Relaxed point defects in MgO (Fm-3m)

Each is one defect in a periodic cell, named by the atoms that it adds and removes. Nearby atoms may have rearranged, and its site needn't be the most stable one. Unless it was free, the lattice is the bulk crystal's, which may come from another functional.

Sn in place of one O atom (Mg39O38Sn, charge -2), relaxed in r2SCAN:
78
Lattice="-6.3065 4.2043 6.3065 -6.3065 -6.3065 4.2043 6.3065 4.2043 6.3065" pbc="T T T"
O -2.128 -2.134 2.091
O -0.145 -0.146 2.106
Mg -2.135 -0.043 2.112
Mg -4.198 -4.213 3.948
O -4.202 -1.957 4.061
Mg -6.285 -6.276 4.233
Mg -2.119 -2.131 4.231
Mg -4.201 0.031 4.156
O -2.116 0.021 4.198
Mg 0.023 0.035 4.172
O -4.201 2.074 4.178
Mg -2.134 2.118 4.248
O -0.144 2.114 4.355
Mg 2.082 2.118 4.465
O -4.203 4.063 6.166
Mg -6.567 -4.193 6.291
Sn -4.199 -4.202 6.312
O -6.455 -1.955 6.294
O -1.952 -1.954 6.295
Mg -4.204 -1.842 6.28
Mg -6.349 0.039 6.282
Mg -2.058 0.039 6.285
O 0.028 0.036 6.318
O -4.203 0.075 6.283
O -6.277 2.093 6.339
Mg -4.202 2.081 6.289
O -2.129 2.094 6.34
Mg -0.044 2.126 6.348
O 0.018 4.212 6.325
O 4.188 4.21 6.322
O 2.103 2.125 6.382
O -8.423 -2.104 8.39
Mg -6.283 -2.127 8.375
Mg -2.127 -2.134 8.373
Mg -8.365 -0.019 8.37
O -6.278 0.011 8.372
Mg -4.203 0.021 8.42
O -2.129 0.012 8.373
Mg -0.042 -0.021 8.372
O -4.203 2.029 8.428
Mg -6.348 2.065 8.427
Mg -2.061 2.068 8.43
O 0.028 2.07 8.4
Mg 2.104 2.119 8.387
Mg -4.21 3.946 8.411
O -1.951 4.06 8.414
Mg 0.039 4.161 8.421
O 2.105 4.232 8.377
O -4.206 -1.958 8.552
O -8.258 -0.006 10.363
O -0.15 -0.005 10.366
Mg -8.428 -2.071 10.543
Mg -4.203 -2.054 10.539
Mg -6.268 -0.011 10.464
O -4.203 0.033 10.536
Mg -2.14 -0.011 10.462
O -6.288 2.087 10.513
O -2.12 2.088 10.512
Mg 0.02 2.076 10.534
Mg -2.128 4.244 10.478
O 0.02 4.224 10.505
Mg -4.204 2.078 10.555
Mg 0.04 6.322 10.556
O -4.207 4.064 10.656
O -1.946 6.317 10.655
Mg -8.142 0.002 12.612
O -6.221 0.003 12.612
Mg -4.202 0.003 12.612
O -2.182 0.003 12.612
O -4.203 2.079 12.644
Mg -6.267 2.151 12.6
Mg -2.139 2.152 12.597
Mg -4.204 4.192 12.635
O -2.129 4.241 12.622
Mg -2.06 6.33 12.647
O -4.203 4.185 14.643
O -6.287 2.101 14.697
Mg -4.202 2.059 14.687

Sn in place of one O atom (Mg39O38Sn, charge +2), loosely relaxed in r2SCAN:
78
Lattice="-6.3065 4.2043 6.3065 -6.3065 -6.3065 4.2043 6.3065 4.2043 6.3065" pbc="T T T"
O -2.122 -2.16 2.146
Mg -2.194 -0.101 2.121
O -0.129 -0.119 2.067
Mg -4.235 -4.284 4.006
O 0.149 2.108 4.048
Mg -2.082 -2.119 4.217
Mg -4.214 0.03 4.183
O -2.103 0.024 4.195
Mg 0.013 0.005 4.157
O -4.212 2.106 4.191
Mg -2.149 2.114 4.191
O -4.188 -2.153 4.258
Mg 2.392 2.275 4.666
Mg -6.794 -4.414 6.014
O -4.202 4.143 6.249
O -6.183 -2.24 6.293
O -2.024 -2.03 6.303
Mg -4.035 -1.778 6.321
Mg -6.304 0.021 6.294
O -4.192 0.089 6.29
Mg -2.03 0.07 6.278
O 0.037 0.053 6.262
O -6.276 2.086 6.33
Mg -4.191 2.081 6.256
O -2.059 2.124 6.276
O 0.006 4.19 6.307
O 4.179 4.203 6.329
Mg 0.019 2.121 6.356
O 2.122 2.108 6.471
Sn -4.557 -4.166 6.621
Mg -4.219 3.91 8.281
O -8.383 -2.121 8.377
Mg -6.269 -2.105 8.397
Mg -2.049 -2.059 8.417
Mg -8.399 -0.032 8.401
O -6.316 -0.026 8.39
Mg -4.219 0.031 8.431
O -2.114 0.022 8.358
Mg -0.023 -0.002 8.362
Mg -6.337 2.046 8.426
O -4.197 2.03 8.413
Mg -2.073 2.091 8.409
O -0.006 2.1 8.426
O -2.132 4.232 8.403
Mg 0.004 4.183 8.426
O 2.077 4.187 8.445
O -4.161 -1.994 8.533
Mg 2.09 2.083 8.458
Mg -2.206 0.009 10.402
O -0.117 -0.028 10.389
O -4.185 4.338 10.406
Mg -8.393 -2.101 10.5
O -8.433 -0.017 10.55
Mg -6.302 -0.008 10.499
O -4.235 0.028 10.523
O -6.289 2.105 10.506
Mg -4.21 2.087 10.521
O -2.115 2.109 10.516
Mg 0.007 2.076 10.509
Mg -2.082 4.215 10.499
O 0.01 4.18 10.525
Mg 0.04 6.307 10.537
Mg -4.22 -2.02 10.605
O -1.981 6.326 10.619
O -6.268 -0.002 12.616
Mg -4.255 0.015 12.617
O -2.28 0.007 12.6
Mg -6.27 2.146 12.598
O -4.212 2.145 12.587
Mg -2.149 2.117 12.6
Mg -4.198 4.207 12.643
O -2.089 4.19 12.606
Mg -0.019 8.364 12.566
Mg -8.207 0.051 12.655
Mg -2.001 6.295 12.72
O -6.291 2.107 14.692
Mg -4.208 2.077 14.675
O -4.207 4.176 14.682

Sn in place of one O atom (Mg39O38Sn, charge +4), loosely relaxed in r2SCAN:
78
Lattice="-6.3065 4.2043 6.3065 -6.3065 -6.3065 4.2043 6.3065 4.2043 6.3065" pbc="T T T"
Mg -2.189 -0.002 2.125
O 0.135 0.15 2.11
O -2.046 -2.077 2.151
Sn 1.503 1.587 2.69
Mg -4.177 -4.205 4.039
O 0.078 2.1 4.074
O -4.198 -2.145 4.237
Mg -2.096 -2.116 4.211
Mg -4.216 0.015 4.186
O -2.101 0.021 4.193
O -4.222 2.115 4.2
Mg -2.181 2.112 4.196
Mg -0.095 -0.077 4.285
Mg 2.473 2.378 4.738
Mg -6.857 -3.905 5.979
Mg -4.206 2.012 6.215
O -6.308 -2.086 6.275
O -2.11 -2.128 6.291
Mg -4.174 -1.94 6.267
Mg -6.315 0.018 6.291
O -4.202 0.009 6.281
Mg -2.095 0.015 6.295
O 0.01 0.033 6.288
O -2.091 2.111 6.294
O 0.016 4.178 6.28
O 4.201 4.194 6.322
O -6.265 2.131 6.351
Mg -0.002 2.114 6.378
Mg 2.069 4.276 6.435
O 2.109 2.12 6.493
Mg -3.915 3.718 8.134
O -8.398 -2.115 8.368
Mg -6.305 -2.078 8.386
O -4.181 -2.122 8.376
Mg -2.019 -2.064 8.371
Mg -8.392 -0.003 8.406
O -6.316 -0.029 8.39
Mg -4.217 -0.049 8.386
O -2.089 -0.03 8.38
Mg 0.016 -0.006 8.387
O -4.184 1.939 8.417
Mg -6.282 2.014 8.435
Mg -2.009 1.996 8.416
O 0.007 2.093 8.428
O -2.073 4.207 8.396
Mg 0.019 4.195 8.414
O 2.078 4.198 8.45
Mg 2.112 2.112 8.47
Mg -8.347 -2.1 10.445
Mg -2.229 -0.033 10.399
O -4.199 4.392 10.391
O -10.483 -2.096 10.494
O -8.422 -0.013 10.533
Mg -6.3 -0.015 10.487
O -4.24 -0.025 10.49
O 0 0.009 10.479
Mg -4.214 2.015 10.518
O -6.281 2.116 10.494
O -2.123 2.099 10.514
Mg 0.017 2.16 10.464
Mg -2.046 4.224 10.5
O 0.002 4.219 10.513
O -2.032 6.332 10.5
Mg 0.035 6.32 10.518
Mg -8.221 0.013 12.587
O -6.273 0.005 12.595
Mg -4.27 0.016 12.625
O -2.303 0 12.595
Mg -6.285 2.116 12.609
O -4.234 2.168 12.572
Mg -2.226 2.226 12.608
O -2.124 4.258 12.592
Mg -4.219 4.235 12.688
Mg -1.969 6.318 12.759
O -6.281 2.115 14.704
Mg -4.206 2.095 14.688
O -4.186 4.198 14.701
Mg -6.287 2.114 16.774

Sn in place of one O atom (Mg39O38Sn, charge -1, atomic moments summing to 0.7 μB), loosely relaxed in r2SCAN:
78
Lattice="-6.3065 4.2043 6.3065 -6.3065 -6.3065 4.2043 6.3065 4.2043 6.3065" pbc="T T T"
O -2.116 -2.122 2.099
O -0.098 -0.09 2.101
Mg -2.127 -0.031 2.108
Mg -4.256 -4.262 3.918
O -4.202 -2.012 4.109
Mg -6.295 -6.288 4.216
Mg -2.118 -2.126 4.224
Mg -4.2 0.022 4.159
O -2.111 0.015 4.193
Mg 0.021 0.034 4.169
O -4.197 2.077 4.172
Mg -2.123 2.114 4.23
O -0.086 2.116 4.283
Mg 2.157 2.169 4.477
Mg -6.588 -4.155 6.244
O -4.201 4.074 6.162
Sn -4.193 -4.205 6.301
O -6.445 -1.959 6.292
O -1.999 -2.003 6.291
Mg -4.249 -1.819 6.333
Mg -6.356 0.049 6.288
Mg -2.068 0.029 6.276
O 0.018 0.03 6.295
O -4.208 0.081 6.284
O -6.281 2.103 6.336
Mg -4.197 2.08 6.271
O -2.109 2.095 6.315
Mg -0.028 2.123 6.321
O 4.195 4.213 6.319
O 2.106 2.129 6.381
O -8.418 -2.101 8.388
Mg -6.296 -2.111 8.384
Mg -2.108 -2.112 8.38
Mg -8.376 -0.01 8.378
O -6.294 0.016 8.386
Mg -4.208 0.031 8.429
O -2.124 0.009 8.364
Mg -0.042 -0.015 8.352
O -4.196 2.029 8.416
Mg -6.337 2.081 8.425
Mg -2.05 2.064 8.413
O 0.032 2.071 8.392
Mg 2.109 2.116 8.394
Mg -4.157 3.929 8.366
O -1.958 4.071 8.407
Mg 0.046 4.154 8.411
O 2.107 4.218 8.388
O -4.203 -1.963 8.54
O -8.316 -0.005 10.416
O -0.139 -0.003 10.363
Mg -8.414 -2.083 10.521
O -6.292 -2.092 10.517
Mg -4.203 -2.045 10.546
Mg -6.279 -0.001 10.47
O -4.206 0.035 10.528
Mg -2.146 -0.005 10.452
O -6.293 2.097 10.507
Mg -4.205 2.091 10.542
O -2.118 2.095 10.504
Mg 0.012 2.091 10.518
Mg -2.111 4.226 10.488
O 0.02 4.22 10.502
O -4.202 4.124 10.591
O -1.958 6.319 10.642
Mg 0.049 6.32 10.554
O -6.219 0 12.608
Mg -4.203 0.004 12.606
O -2.187 0.011 12.603
Mg -6.276 2.144 12.591
O -4.205 2.097 12.62
Mg -2.143 2.163 12.596
Mg -4.207 4.201 12.612
O -2.131 4.245 12.615
Mg -8.126 -0.039 12.658
Mg -2.057 6.331 12.653
O -4.204 4.187 14.627
O -6.291 2.103 14.687
Mg -4.201 2.055 14.667

Sn in place of one O atom (Mg39O38Sn, charge +1, atomic moments summing to 2.3 μB), loosely relaxed in r2SCAN:
78
Lattice="-6.3065 4.2043 6.3065 -6.3065 -6.3065 4.2043 6.3065 4.2043 6.3065" pbc="T T T"
O -2.111 -2.12 2.111
Mg -2.136 -0.039 2.107
O -0.047 -0.041 2.107
Mg -4.202 -4.217 3.889
Mg -6.306 -6.299 4.211
O -4.203 -2.059 4.158
Mg -2.096 -2.105 4.21
Mg -4.204 0.04 4.163
O -2.111 0.013 4.2
Mg -0.004 0.007 4.196
O -4.2 2.104 4.202
Mg -2.135 2.114 4.245
O -0.047 2.108 4.249
Mg 2.104 2.119 4.517
Mg -6.642 -4.202 6.307
Sn -4.196 -4.201 6.305
O -6.353 -2.055 6.299
O -2.052 -2.056 6.299
Mg -4.202 -1.765 6.293
Mg -6.338 0.038 6.291
Mg -2.064 0.038 6.291
O 0.011 0.023 6.295
O -4.201 0.106 6.29
O -6.299 2.111 6.326
Mg -4.204 2.102 6.282
O -2.109 2.113 6.326
Mg -0.036 2.117 6.342
O -4.202 4.167 6.265
O 0.011 4.206 6.316
O 4.199 4.207 6.312
O 2.102 2.121 6.393
O -8.418 -2.099 8.396
Mg -6.309 -2.107 8.401
O -4.205 -2.06 8.447
Mg -2.1 -2.105 8.399
Mg -8.372 -0.01 8.37
O -6.298 -0.006 8.386
Mg -4.202 0.005 8.43
O -2.108 -0.004 8.386
Mg -0.035 -0.01 8.369
O -4.205 2.001 8.422
Mg -6.342 2.069 8.421
Mg -2.069 2.069 8.421
O 0.006 2.085 8.417
Mg 2.102 2.128 8.393
Mg -4.203 3.872 8.419
O -2.052 4.162 8.413
Mg 0.037 4.166 8.417
O 2.103 4.207 8.407
Mg -8.403 -2.092 10.515
Mg -4.202 -2.058 10.546
O -8.358 -0.002 10.463
Mg -6.271 -0.007 10.467
O -4.206 0.003 10.51
Mg -2.141 -0.006 10.467
O -0.05 -0.003 10.464
O -6.295 2.094 10.511
Mg -4.202 2.067 10.549
O -2.11 2.095 10.51
Mg -0.004 2.1 10.517
Mg -2.096 4.211 10.502
O 0.01 4.217 10.509
O -4.202 4.166 10.554
O -2.049 6.313 10.555
Mg 0.041 6.318 10.551
Mg -8.078 0.002 12.61
O -6.203 0.003 12.611
Mg -4.206 0.003 12.611
O -2.209 0.002 12.612
Mg -6.269 2.146 12.605
O -4.203 2.104 12.611
Mg -2.136 2.145 12.602
Mg -4.202 4.183 12.626
O -2.106 4.227 12.602
Mg -2.066 6.322 12.65
O -4.203 4.191 14.626
O -6.299 2.104 14.706
Mg -4.205 2.063 14.677

Sn in place of one O atom (Mg39O38Sn, charge +3, atomic moments summing to 0.7 μB), loosely relaxed in r2SCAN:
78
Lattice="-6.3065 4.2043 6.3065 -6.3065 -6.3065 4.2043 6.3065 4.2043 6.3065" pbc="T T T"
O -2.053 -2.088 2.143
Mg -2.096 0.012 2.13
O 0.118 -0.074 2.164
Mg -4.17 -4.211 4.027
O -4.175 -2.128 4.224
Mg -2.079 -2.115 4.221
O -2.063 0.001 4.212
Mg -4.153 0.063 4.192
O -4.188 2.122 4.224
Mg -2.095 2.102 4.197
Mg -0.002 -0.109 4.302
O 0.115 2.05 4.273
Mg 2.325 2.117 4.528
O -2.124 -2.151 6.299
O -6.305 -1.921 6.301
Mg -4.171 -1.921 6.287
O -4.181 0.039 6.288
Mg -2.081 0.013 6.29
O 0.01 -0.008 6.316
Mg -6.295 0.078 6.305
O -6.266 2.126 6.343
Mg -4.171 2.079 6.287
O -2.068 2.105 6.3
Mg 0.014 2.107 6.349
Mg -2.067 4.191 6.3
O 0.013 4.194 6.294
O 4.218 4.181 6.313
O 2.139 2.108 6.406
O -4.18 4.218 6.374
Mg 2.079 4.192 6.36
Sn -5.333 -4.509 6.607
O -2.106 -0.047 8.346
Mg 0.016 -0.029 8.349
O -4.187 -2.16 8.379
O -8.392 -2.098 8.422
Mg -6.293 -2.072 8.415
Mg -2.063 -2.139 8.363
Mg -8.37 0.032 8.439
O -6.3 -0.001 8.417
Mg -4.231 -0.027 8.372
Mg -6.271 2.048 8.445
O -4.13 1.985 8.449
Mg -2.017 2.018 8.392
O 0.036 2.106 8.381
Mg 2.166 2.114 8.408
Mg -3.982 3.867 8.413
O -2.043 4.162 8.44
Mg 0.037 4.23 8.377
O 2.111 4.192 8.432
Mg -2.297 -0.168 10.287
O 0.007 -0.017 10.344
Mg 0.16 2.31 10.323
Mg -6.296 -0.014 10.509
O -4.235 -0.043 10.489
O -6.284 2.07 10.533
O -4.152 4.18 10.523
Mg -2.04 4.211 10.538
O 0.036 4.256 10.495
O -2.048 6.298 10.519
Mg 0.042 6.315 10.523
O -8.43 -0.019 10.553
Mg -4.197 2.033 10.558
O -1.992 1.988 10.614
Mg -0.843 0.809 11.801
Mg -8.275 -0.027 12.624
O -6.276 -0.006 12.608
Mg -4.23 -0.007 12.63
O -2.241 -0.028 12.64
Mg -6.295 2.079 12.625
O -4.233 2.122 12.624
O -2.107 4.273 12.624
Mg -4.228 4.222 12.651
Mg -2.02 6.325 12.696
Mg -2.295 2.334 12.765
O -6.29 2.083 14.709
Mg -4.217 2.076 14.737
O -4.166 4.19 14.684
Mg -6.286 2.088 16.795

Sn in place of one O atom (Mg80O79Sn, atomic moments summing to 1.5 μB), relaxed in r2SCAN:
160
Lattice="-4.2043 8.4086 8.4086 -8.4086 8.4086 -4.2043 -4.2043 -8.4086 8.4086" pbc="T T T"
O -6.302 6.198 -2.108
Mg -8.442 6.269 -2.104
O -8.467 8.349 -2.105
O -4.207 2.102 -0.016
Mg -2.132 2.102 -0.038
Mg -8.407 4.204 -0.005
O -6.305 4.192 0.003
Mg -4.208 4.2 -0.003
O -8.409 6.295 -0.002
Mg -6.309 6.269 0.032
Mg -8.402 8.417 -0.01
O -10.496 2.095 1.996
Mg -8.349 2.101 2.047
Mg -6.299 0.004 2.11
O -4.208 -0.005 2.099
Mg -2.135 -0.034 2.097
O -6.272 2.104 2.073
Mg -4.22 2.104 2.089
O -2.207 2.108 2.099
Mg -10.502 4.235 2.068
O -8.403 4.206 2.087
Mg -6.307 4.207 2.109
O -4.22 4.216 2.1
O -10.506 6.32 2.084
Mg -8.409 6.306 2.102
O -6.312 6.292 2.12
Mg -10.51 8.406 2.096
O -8.414 8.407 2.117
Mg -6.315 8.378 2.137
O -10.545 10.509 2.131
Mg -10.519 12.609 2.094
Mg -8.469 10.512 2.157
Mg -10.451 2.043 3.892
O -10.501 -0.117 4.087
O -8.29 2.094 4.091
O -10.507 4.265 4.148
Mg -6.296 -2.099 4.214
O -4.197 -2.106 4.206
Mg -2.099 -2.097 4.198
Mg -12.601 0.006 4.21
Mg -8.394 -0.013 4.195
O -6.279 -0.004 4.206
Mg -4.198 -0.01 4.202
O -2.115 -0.002 4.2
Mg -6.251 2.102 4.159
O -4.204 2.102 4.204
Mg -12.601 4.197 4.215
Mg -8.415 4.196 4.215
O -6.293 4.206 4.209
Mg -4.21 4.214 4.207
O -2.129 4.208 4.202
O -12.611 6.322 4.203
Mg -10.508 6.344 4.173
O -8.408 6.318 4.207
Mg -6.309 6.302 4.211
O -4.212 6.31 4.203
Mg -12.609 8.412 4.207
O -10.512 8.421 4.202
Mg -8.41 8.409 4.21
O -6.311 8.404 4.214
O -12.611 10.511 4.22
Mg -10.524 10.51 4.213
O -8.424 10.51 4.218
O -10.515 12.596 4.2
Mg -2.157 2.103 4.25
Mg -6.289 -4.212 6.31
O -4.191 -4.212 6.297
Mg -8.353 -2.161 6.307
O -6.269 -2.136 6.31
Mg -4.189 -2.116 6.308
Mg -10.458 -0.313 6.253
O -8.293 -0.118 6.301
Mg -6.248 -0.056 6.311
O -4.189 -0.012 6.309
Mg -8.096 2.047 6.257
Sn -10.508 2.1 6.304
O -6.201 2.096 6.31
Mg -4.189 2.1 6.32
Mg -6.273 4.239 6.312
O -4.2 4.209 6.31
O -12.729 4.321 6.312
O -8.351 4.264 6.31
Mg -8.375 6.344 6.309
O -6.29 6.324 6.31
Mg -4.204 6.311 6.305
Mg -12.669 6.365 6.306
O -10.516 6.415 6.313
O -12.623 8.427 6.308
Mg -10.511 8.438 6.307
O -8.402 8.421 6.306
Mg -6.297 8.409 6.308
Mg -12.613 10.512 6.313
O -10.511 10.511 6.306
Mg -8.409 10.509 6.3
O -12.62 12.601 6.307
Mg -10.511 12.584 6.306
O -8.4 12.594 6.305
Mg -12.925 2.157 6.356
Mg -10.565 4.518 6.36
O -4.258 -6.307 8.35
O -6.319 -4.205 8.404
O -8.412 -2.118 8.41
Mg -6.307 -2.102 8.409
Mg -8.421 0.007 8.398
O -6.294 0.001 8.413
Mg -6.277 2.103 8.446
Mg -12.628 4.217 8.418
Mg -8.422 4.199 8.403
O -6.3 4.204 8.412
Mg -4.207 4.201 8.411
O -12.622 6.33 8.411
O -8.407 6.323 8.41
Mg -6.307 6.307 8.409
O -4.207 6.291 8.407
Mg -12.612 8.413 8.403
O -10.507 8.426 8.414
Mg -8.406 8.412 8.406
O -6.313 8.409 8.405
O -12.598 10.512 8.395
Mg -10.498 10.512 8.4
O -10.515 -0.061 8.465
O -12.731 2.11 8.521
O -8.355 2.103 8.468
O -10.521 4.321 8.525
Mg -10.512 6.364 8.464
Mg -10.571 2.161 8.721
Mg -6.365 -4.149 10.506
Mg -8.424 -2.088 10.51
O -6.344 -2.068 10.508
O -8.422 0.007 10.52
Mg -6.324 0.007 10.507
Mg -8.387 2.105 10.545
O -6.297 2.104 10.527
O -12.624 4.209 10.533
O -8.411 4.205 10.528
Mg -6.316 4.204 10.51
O -14.717 6.274 10.477
Mg -12.613 6.306 10.511
O -10.509 6.339 10.545
Mg -8.41 6.302 10.512
O -6.323 6.29 10.508
Mg -14.711 8.352 10.452
O -12.602 8.404 10.488
O -10.526 2.109 10.617
Mg -10.516 4.26 10.569
Mg -6.317 -2.106 12.604
Mg -8.415 -0.002 12.61
O -6.309 -0.006 12.597
Mg -10.518 2.103 12.636
O -8.409 2.102 12.613
Mg -6.299 2.102 12.59
Mg -12.614 4.199 12.619
O -10.508 4.21 12.629
Mg -8.403 4.207 12.616
O -6.302 4.209 12.604
Mg -14.714 6.248 12.558
O -12.604 6.283 12.611
O -8.406 -0.001 14.698
O -10.52 2.1 14.699
Mg -8.431 2.099 14.682
